Relaxed structures from a DFT study of a Si dangling bond (backed by two C and one N) near the interface of nitrided SiO2 on 4H-SiC(11-20)

They can include metastable forms and reference structures, such as a clean host or a free molecule. Learned potentials proposed many of the starting structures, and made any amorphous part.

A reaction's end (C68H4N12O60Si107), relaxed in HSE06:
251
Lattice="10.6618 0 0 0 10.0772 0 0.2082 1.0451 27.3764" pbc="T T T"
C 2.8 2.167 0.525
Si 2.621 0.212 0.602
Si 9.953 5.405 0.695
Si 6.206 7.816 0.732
C 6.303 9.689 0.726
Si 8.017 0.397 0.757
Si 6.29 2.853 0.811
N 0.914 4.715 0.827
Si 4.607 5.283 0.793
Si 0.934 7.86 0.798
N 6.227 4.603 0.922
N 4.634 7.036 0.92
N 10.008 7.147 0.93
N 0.995 9.627 0.893
N 7.861 2.143 0.957
H 0.337 2.284 1.307
C 8.946 4.662 2.141
C 3.611 9.673 2.132
Si 0.048 0.179 2.24
Si 5.369 0.27 2.215
Si 3.575 2.752 2.18
Si 8.868 2.77 2.241
C 3.589 4.648 2.224
Si 1.834 5.281 2.216
Si 7.17 5.281 2.222
C 1.881 7.163 2.24
C 7.202 7.162 2.175
Si 3.649 7.762 2.215
Si 8.971 7.785 2.21
C 8.94 9.671 2.189
C 10.592 2.042 2.298
C 5.346 2.152 2.258
Si 2.714 0.216 3.717
C 2.689 2.116 3.717
Si 0.92 2.749 3.747
C 0.935 4.64 3.746
Si 9.824 5.279 3.741
Si 6.294 7.796 3.747
C 6.274 9.688 3.744
Si 8.053 0.241 3.758
C 8.031 2.145 3.796
Si 6.253 2.765 3.784
C 6.284 4.659 3.775
Si 4.495 5.276 3.767
C 4.515 7.177 3.774
C 9.832 7.175 3.77
Si 0.962 7.78 3.777
C 0.939 9.662 3.779
Si 0.055 0.233 5.305
Si 5.384 0.236 5.284
C 0.045 2.129 5.294
C 5.365 2.13 5.302
Si 3.59 2.746 5.274
Si 8.932 2.757 5.311
C 3.603 4.637 5.292
C 8.938 4.646 5.284
Si 1.828 5.267 5.29
Si 7.163 5.281 5.302
C 1.844 7.159 5.303
C 7.174 7.174 5.286
Si 3.618 7.794 5.298
Si 8.948 7.795 5.3
C 3.606 9.683 5.272
C 8.94 9.684 5.293
C 2.708 2.13 6.822
C 8.04 2.133 6.843
Si 0.934 2.752 6.828
Si 6.263 2.757 6.83
C 0.939 4.64 6.826
C 6.271 4.646 6.832
Si 4.494 5.273 6.827
Si 9.829 5.276 6.824
C 4.503 7.169 6.832
C 9.836 7.17 6.83
Si 0.949 7.791 6.83
Si 6.278 7.796 6.819
C 0.944 9.68 6.841
C 6.272 9.684 6.819
Si 2.717 10.313 6.819
Si 8.049 10.316 6.829
C 7.171 7.171 8.348
C 5.374 2.133 8.358
C 10.708 2.128 8.365
Si 3.6 2.755 8.364
Si 8.932 2.754 8.375
C 3.604 4.644 8.36
C 8.937 4.643 8.36
Si 1.829 5.274 8.359
Si 7.163 5.278 8.362
C 1.84 7.168 8.357
Si 3.614 7.795 8.365
Si 8.946 7.794 8.359
C 3.607 9.685 8.36
C 8.941 9.683 8.364
Si 5.383 10.317 8.352
Si 10.716 10.313 8.379
C 2.708 2.131 9.909
C 8.038 2.132 9.911
Si 0.929 2.75 9.902
Si 6.262 2.76 9.889
C 0.937 4.639 9.892
C 6.271 4.648 9.895
Si 4.497 5.278 9.892
Si 9.823 5.271 9.897
C 4.511 7.174 9.899
C 9.841 7.166 9.886
Si 0.956 7.791 9.889
Si 6.286 7.798 9.881
C 0.946 9.68 9.924
C 6.277 9.685 9.879
Si 2.721 10.313 9.906
Si 8.053 10.315 9.9
C 5.378 2.144 11.416
C 10.7 2.125 11.435
Si 3.59 2.761 11.45
C 8.922 4.637 11.439
C 3.617 4.653 11.426
Si 1.833 5.264 11.421
Si 7.15 5.283 11.431
C 1.852 7.171 11.406
C 7.18 7.179 11.406
Si 3.632 7.795 11.441
Si 8.966 7.796 11.418
C 3.611 9.693 11.448
C 8.94 9.688 11.437
Si 5.398 10.321 11.408
Si 8.917 2.742 11.458
Si 10.717 10.305 11.474
Si 9.844 5.281 12.945
C 9.893 7.168 12.943
C 6.295 9.69 12.944
C 2.662 2.142 13.029
C 8.016 2.124 13.032
Si 0.887 2.717 12.999
Si 6.248 2.768 12.968
C 0.929 4.621 12.962
C 6.264 4.659 13.006
Si 4.479 5.287 12.984
C 4.557 7.169 13.001
Si 0.999 7.786 12.959
Si 6.322 7.794 12.96
Si 2.706 10.335 12.993
Si 8.072 10.296 13.002
C 0.952 9.675 13.072
N 5.218 2.14 14.238
N 2.019 7.102 14.219
N 10.57 2.002 14.308
N 3.487 4.623 14.293
N 7.329 7.136 14.253
N 9.014 9.575 14.335
Si 1.88 5.37 14.391
Si 7.244 5.381 14.449
Si 8.939 7.814 14.416
Si 5.346 10.457 14.358
Si 8.992 2.765 14.521
Si 3.641 2.873 14.455
C 8.998 4.668 14.53
Si 3.591 7.82 14.46
C 3.651 9.685 14.466
Si 10.598 10.33 14.556
H 3.142 10.039 15.372
O 6.343 10.128 15.574
O 0.915 5.16 15.706
O 9.643 7.111 15.725
H 8.417 2.275 15.791
O 6.469 4.943 15.798
Si 9.979 5.504 15.896
O 4.182 7.32 15.885
O 3.151 2.526 15.985
O 0.441 9.915 16.078
O 4.159 4.681 17.105
Si 5.737 5.054 17.213
Si 6.383 10.021 17.155
Si 3.339 3.326 17.399
O 9.538 5.069 17.39
Si 4.626 7.596 17.409
O 5.126 9.118 17.601
O 7.759 9.347 17.593
Si 0.532 9.991 17.711
O 6.397 1.414 17.769
O 5.824 6.566 17.757
O 0.397 1.461 18.12
O 1.907 3.585 18.069
O 6.405 4.003 18.233
O 1.95 9.452 18.273
O 3.402 7.34 18.428
O 4.22 2.516 18.499
O 10.07 9.174 18.557
Si 5.826 2.573 18.705
Si 0.946 2.681 19.004
Si 9.869 5.043 18.968
Si 8.52 9.302 19.008
O 0.421 6.072 19.29
Si 2.745 8.507 19.327
O 10.325 3.562 19.423
O 7.89 8.04 19.792
O 8.618 5.511 19.892
O 8.262 10.604 19.944
O 3.967 9.267 20.054
O 6.305 2.341 20.213
O 1.802 2.183 20.275
O 1.783 7.915 20.486
Si 0.649 6.803 20.719
Si 8.431 6.879 20.759
Si 7.204 1.223 20.96
O 9.896 7.417 21.222
O 6.146 10.163 21.449
Si 4.57 9.765 21.462
Si 2.362 1.84 21.734
O 3.731 1.012 21.795
O 1.019 5.717 21.862
O 7.467 6.64 22.023
O 8.05 1.984 22.116
O 1.181 1.005 22.476
O 4.325 8.592 22.543
O 2.73 3.158 22.601
O 9.704 4.109 22.671
O 7.02 4.241 22.937
Si 8.332 3.287 23.045
Si 0.209 5.159 23.149
Si 6.853 5.816 23.29
O 5.321 6.327 23.567
Si 4.944 7.899 23.858
O 10.217 6.35 23.998
O 6.391 8.549 24.095
Si 1.044 10.883 24.073
Si 2.397 3.408 24.163
O 1.307 4.578 24.166
O 1.905 9.612 24.531
O 10.163 10.777 24.469
O 8.565 2.795 24.575
O 7.714 6 24.658
O 1.71 2.091 24.795
O 8.902 8.263 25.042
O 7.587 10.525 25.033
O 3.689 3.745 25.065
Si 9.119 6.666 25.116
O 3.992 8.24 25.137
Si 8.903 1.358 25.217
Si 7.452 8.94 25.218
Si 2.838 9.194 25.779
Si 4.158 3.969 26.596
O 9.542 6.15 26.593
O 6.944 8.411 26.65
O 3.371 10.507 26.627
O 9.163 1.342 26.805
O 5.705 3.476 26.809
O 4.167 5.6 26.846
O 1.874 8.399 26.808
H 5.978 11.077 27.208
Si 1.375 4.271 27.288
